Relaxed structures: Fm-3m Rh(110) on P63/mcm Ti5Si3(10-11)

6 cells of Rh(110) on 1 of Ti5Si3(10-11), with [001] along [1-210]; the film is strained by +2.1% and −2.0% in the plane and +0.5% along its normal. The learned potential PET-MAD placed the film on the substrate, for up to three pairs of terminations. DFT then relaxed up to 6 Å on each side of the interface, with the rest of the substrate held and the rest of the film rigid, and the same atoms of each slab alone.

The interface (Rh54Si18Ti30), relaxed in r2SCAN+rVV10:
102
Lattice="7.44 0 0 3.72 8.2195 0 0 0 36" pbc="T T F"
Ti 3.822 6.325 6.52
Si 5.296 4.081 6.672
Si 6.769 0.535 6.855
Ti 7.56 3.048 7.025
Ti 1.873 0.364 7.059
Si 8.889 5.218 7.279
Ti 4.697 1.747 7.877
Ti 6.547 5.961 7.964
Si 2.264 2.45 8.424
Ti 3.659 4.687 8.475
Ti 9.287 7.189 8.79
Si 4.495 7.132 8.886
Ti 7.446 1.443 9.181
Si 5.996 3.623 9.151
Ti 2.792 0.172 9.835
Ti 8.374 4.308 9.819
Si 5.184 0.898 10.4
Ti 3.745 3.089 10.47
Ti 5.594 5.53 10.842
Si 2.925 5.567 10.815
Si 1.47 2.001 11.24
Ti 3.713 8.043 11.182
Ti 6.51 2.698 11.814
Ti 8.37 6.808 11.814
Ti 3.707 1.47 12.496
Si 5.999 7.509 12.465
Ti 1.86 3.993 12.797
Si 4.513 3.962 12.777
Ti 3.7 6.444 13.136
Si 5.941 0.375 13.265
Ti 0.899 1.125 13.76
Ti 6.463 5.22 13.861
Si 8.86 5.971 14.423
Ti 5.521 2.375 14.736
Ti 7.456 8.173 14.686
Si 2.87 2.363 14.825
Ti 3.746 4.828 15.075
Si 5.149 7.076 15.224
Ti 8.243 3.615 15.45
Ti 10.152 7.776 15.855
Si 5.925 4.231 16.442
Ti 7.295 6.395 16.793
Ti 1.639 0.846 16.878
Si 9.586 5.343 16.917
Rh 6.394 1.798 17.019
Ti 3.673 3.179 17.23
Si 4.316 0.584 17.595
Ti 4.456 6.192 17.662
Ti 8.046 3.457 18.062
Rh 9.788 7.359 18.448
Rh 6.122 4.692 18.818
Rh 6.311 7.453 18.873
Rh 2.629 1.874 18.972
Rh 2.65 4.658 19.069
Rh 0.56 0.593 20.086
Rh 8.145 6.046 20.249
Rh 4.535 0.59 20.259
Rh 4.475 3.296 20.301
Rh 4.402 6.17 20.273
Rh 8.147 3.282 20.357
Rh 2.574 1.93 21.608
Rh 6.307 1.95 21.608
Rh 2.599 4.714 21.646
Rh 6.274 4.697 21.576
Rh 6.293 7.459 21.554
Rh 10.008 7.453 21.582
Rh 0.723 0.576 22.934
Rh 4.429 0.578 22.95
Rh 8.141 6.074 22.919
Rh 4.436 3.321 22.953
Rh 8.157 3.323 22.993
Rh 4.45 6.086 22.974
Rh 2.577 1.958 24.304
Rh 6.297 1.958 24.304
Rh 2.577 4.698 24.304
Rh 6.297 4.698 24.304
Rh 6.297 7.438 24.304
Rh 10.017 7.438 24.304
Rh 0.717 0.588 25.599
Rh 4.437 0.588 25.599
Rh 4.437 3.328 25.599
Rh 8.157 3.328 25.599
Rh 4.437 6.068 25.599
Rh 8.157 6.068 25.599
Rh 2.579 1.959 26.974
Rh 6.299 1.959 26.974
Rh 2.579 4.699 26.974
Rh 6.299 4.699 26.974
Rh 6.299 7.438 26.974
Rh 10.019 7.438 26.974
Rh 0.719 0.585 28.335
Rh 4.439 0.585 28.335
Rh 4.439 3.325 28.335
Rh 8.159 3.325 28.335
Rh 4.439 6.065 28.335
Rh 8.159 6.065 28.335
Rh 2.58 1.954 29.544
Rh 6.3 1.954 29.544
Rh 2.58 4.694 29.544
Rh 6.3 4.694 29.544
Rh 6.3 7.434 29.544
Rh 10.02 7.434 29.544

The strained slab of Fm-3m Rh(110) alone (Rh54), relaxed in r2SCAN+rVV10:
54
Lattice="7.44 0 0 3.72 8.2195 0 0 0 24" pbc="T T F"
Rh 2.602 1.971 6.751
Rh 6.322 1.971 6.751
Rh 2.602 4.71 6.751
Rh 6.322 4.71 6.751
Rh 6.322 7.45 6.751
Rh 10.042 7.45 6.751
Rh 0.742 0.601 7.983
Rh 4.462 0.601 7.983
Rh 4.462 3.341 7.983
Rh 8.182 3.341 7.983
Rh 4.462 6.081 7.983
Rh 8.182 6.081 7.983
Rh 2.602 1.971 9.311
Rh 6.322 1.971 9.311
Rh 2.602 4.711 9.311
Rh 6.322 4.711 9.311
Rh 6.322 7.451 9.311
Rh 10.041 7.451 9.311
Rh 0.742 0.602 10.691
Rh 4.462 0.602 10.691
Rh 4.462 3.341 10.691
Rh 8.181 3.341 10.691
Rh 4.462 6.081 10.691
Rh 8.181 6.081 10.691
Rh 2.601 1.972 12.011
Rh 6.321 1.972 12.011
Rh 2.601 4.711 12.011
Rh 6.321 4.711 12.011
Rh 6.321 7.451 12.011
Rh 10.041 7.451 12.011
Rh 0.741 0.601 13.306
Rh 4.461 0.601 13.306
Rh 4.461 3.341 13.306
Rh 8.181 3.341 13.306
Rh 4.461 6.081 13.306
Rh 8.181 6.081 13.306
Rh 2.604 1.972 14.682
Rh 6.324 1.972 14.682
Rh 2.604 4.712 14.682
Rh 6.324 4.712 14.682
Rh 6.324 7.452 14.682
Rh 10.044 7.452 14.682
Rh 0.744 0.598 16.043
Rh 4.464 0.598 16.043
Rh 4.464 3.338 16.043
Rh 8.184 3.338 16.043
Rh 4.464 6.078 16.043
Rh 8.184 6.078 16.043
Rh 2.604 1.968 17.252
Rh 6.325 1.968 17.252
Rh 2.604 4.707 17.252
Rh 6.324 4.707 17.252
Rh 6.324 7.447 17.252
Rh 10.044 7.447 17.252

The interface (Rh54Si18Ti30), relaxed in r2SCAN+rVV10:
102
Lattice="7.44 0 0 3.72 8.2195 0 0 0 35.84" pbc="T T F"
Ti 2.867 3.226 6.545
Ti 8.175 7.548 6.713
Ti 3.834 6.309 6.929
Si 5.199 4.103 6.953
Si 6.68 0.494 7.253
Ti 1.885 0.514 7.484
Ti 7.504 3.029 7.501
Si 8.935 5.2 7.616
Ti 4.647 1.757 8.293
Ti 6.514 5.914 8.357
Si 2.248 2.502 8.931
Ti 3.691 4.692 8.976
Si 4.511 7.136 9.306
Ti 9.297 7.146 9.29
Ti 7.437 1.421 9.617
Si 5.991 3.591 9.665
Ti 2.803 0.171 10.281
Ti 8.361 4.318 10.293
Si 5.186 0.901 10.859
Ti 3.737 3.086 10.971
Ti 5.587 5.538 11.29
Si 2.917 5.552 11.294
Ti 3.72 8.021 11.612
Si 1.459 1.98 11.71
Ti 6.51 2.698 12.279
Ti 8.37 6.808 12.279
Si 5.986 7.51 12.915
Ti 3.693 1.484 12.999
Ti 1.869 3.942 13.291
Si 4.533 3.934 13.322
Ti 3.692 6.407 13.572
Si 5.969 0.419 13.663
Ti 6.55 5.217 14.203
Ti 0.941 1.144 14.26
Si 8.902 5.911 14.827
Ti 7.5 8.147 15.086
Ti 5.654 2.321 15.33
Si 2.952 2.383 15.407
Si 5.236 7.041 15.509
Ti 3.728 4.88 15.646
Ti 10.215 7.722 16.099
Ti 8.556 3.749 16.561
Si 6.134 4.495 16.568
Ti 1.139 0.911 17.151
Ti 7.899 6.404 17.269
Si 4.539 0.8 17.516
Ti 4.272 3.38 17.831
Si 4.414 6.38 17.791
Rh 6.625 2.426 18.065
Rh 2.395 5.201 18.332
Rh 2.283 2.457 18.643
Rh 10.087 7.939 18.604
Rh 6.303 7.941 18.652
Rh 6.268 5.195 18.758
Rh 4.468 1.207 19.929
Rh 8.187 6.579 20.023
Rh 0.603 1.117 20.101
Rh 4.364 3.929 20.132
Rh 8.119 3.864 20.075
Rh 4.389 6.618 20.142
Rh 2.533 2.486 21.381
Rh 6.238 2.511 21.392
Rh 2.518 5.24 21.402
Rh 6.27 5.237 21.42
Rh 6.291 7.998 21.362
Rh 9.949 7.991 21.396
Rh 4.383 1.138 22.735
Rh 8.116 3.873 22.741
Rh 0.669 1.138 22.752
Rh 4.387 3.864 22.795
Rh 4.399 6.626 22.764
Rh 8.114 6.624 22.755
Rh 2.533 2.508 24.101
Rh 6.253 2.508 24.101
Rh 2.533 5.248 24.101
Rh 6.253 5.248 24.101
Rh 6.253 7.988 24.101
Rh 9.973 7.988 24.101
Rh 0.673 1.138 25.396
Rh 4.393 1.138 25.396
Rh 4.393 3.878 25.396
Rh 8.113 3.878 25.396
Rh 4.393 6.618 25.396
Rh 8.113 6.618 25.396
Rh 2.535 2.509 26.772
Rh 6.255 2.509 26.772
Rh 2.535 5.249 26.772
Rh 6.255 5.249 26.772
Rh 6.255 7.989 26.772
Rh 9.975 7.989 26.772
Rh 0.675 1.135 28.133
Rh 4.395 1.135 28.133
Rh 4.395 3.875 28.133
Rh 8.115 3.875 28.133
Rh 4.395 6.615 28.133
Rh 8.115 6.615 28.133
Rh 2.536 2.505 29.342
Rh 6.256 2.505 29.342
Rh 2.536 5.244 29.342
Rh 6.256 5.244 29.342
Rh 6.256 7.984 29.342
Rh 9.976 7.984 29.342

The interface (Rh54Si18Ti30), relaxed in r2SCAN+rVV10:
102
Lattice="7.44 0 0 3.72 8.2195 0 0 0 38.4" pbc="T T F"
Ti 2.866 3.259 7.641
Si 5.217 4.114 8.048
Ti 3.793 6.278 8.024
Si 6.757 0.484 8.423
Ti 1.908 0.522 8.553
Ti 7.508 2.988 8.576
Si 8.925 5.137 8.751
Ti 4.654 1.768 9.389
Ti 6.512 5.917 9.474
Si 2.257 2.509 10.012
Ti 3.71 4.706 10.076
Ti 9.277 7.146 10.321
Si 4.494 7.165 10.367
Ti 7.446 1.442 10.73
Si 5.993 3.596 10.752
Ti 2.786 0.176 11.37
Ti 8.36 4.325 11.382
Si 5.179 0.892 11.937
Ti 3.739 3.089 12.057
Ti 5.585 5.545 12.371
Si 2.915 5.565 12.376
Ti 3.715 8.032 12.71
Si 1.464 1.993 12.802
Ti 6.51 2.698 13.364
Ti 8.37 6.808 13.364
Si 5.991 7.5 14.031
Ti 3.695 1.496 14.08
Si 4.539 3.969 14.329
Ti 1.845 3.976 14.389
Ti 3.678 6.435 14.666
Si 5.959 0.405 14.778
Ti 0.907 1.18 15.319
Ti 6.52 5.168 15.41
Si 8.885 5.911 16.042
Ti 7.492 8.168 16.186
Ti 5.611 2.324 16.368
Si 2.877 2.387 16.445
Ti 3.806 4.811 16.609
Si 5.186 7.088 16.655
Ti 10.21 7.897 17.305
Ti 8.405 3.549 17.782
Si 5.996 4.284 17.865
Ti 1.554 0.812 18.316
Si 9.691 5.613 18.34
Ti 7.346 6.452 18.289
Ti 3.9 3.283 18.838
Si 4.378 0.656 18.89
Ti 4.533 6.243 19.083
Rh 6.351 2.026 19.259
Rh 9.837 7.466 19.903
Rh 6.289 4.72 20.119
Rh 2.4 1.999 20.204
Rh 2.434 4.654 20.344
Rh 6.254 7.555 20.253
Rh 0.477 0.636 21.434
Rh 4.441 0.726 21.474
Rh 7.978 3.289 21.522
Rh 4.398 3.382 21.499
Rh 4.324 6.124 21.53
Rh 8.064 6.14 21.552
Rh 2.469 1.993 22.846
Rh 6.192 4.74 22.84
Rh 9.904 7.499 22.843
Rh 6.176 2.006 22.887
Rh 2.483 4.752 22.907
Rh 6.184 7.505 22.863
Rh 0.614 0.636 24.193
Rh 4.313 0.638 24.208
Rh 4.323 3.372 24.23
Rh 8.049 3.37 24.193
Rh 4.334 6.127 24.239
Rh 8.042 6.122 24.194
Rh 2.467 2.008 25.561
Rh 6.187 2.008 25.561
Rh 2.467 4.748 25.561
Rh 6.187 4.748 25.561
Rh 6.187 7.488 25.561
Rh 9.907 7.488 25.561
Rh 0.607 0.638 26.857
Rh 4.327 0.638 26.857
Rh 4.327 3.378 26.857
Rh 8.047 3.378 26.857
Rh 4.327 6.118 26.857
Rh 8.047 6.118 26.857
Rh 2.47 2.009 28.232
Rh 6.19 2.009 28.232
Rh 2.47 4.749 28.232
Rh 6.19 4.749 28.232
Rh 6.19 7.488 28.232
Rh 9.91 7.488 28.232
Rh 0.61 0.635 29.593
Rh 4.33 0.635 29.593
Rh 4.33 3.375 29.593
Rh 8.05 3.375 29.593
Rh 4.33 6.115 29.593
Rh 8.05 6.115 29.593
Rh 2.47 2.004 30.802
Rh 6.19 2.004 30.802
Rh 2.47 4.744 30.802
Rh 6.19 4.744 30.802
Rh 6.19 7.484 30.802
Rh 9.91 7.484 30.802
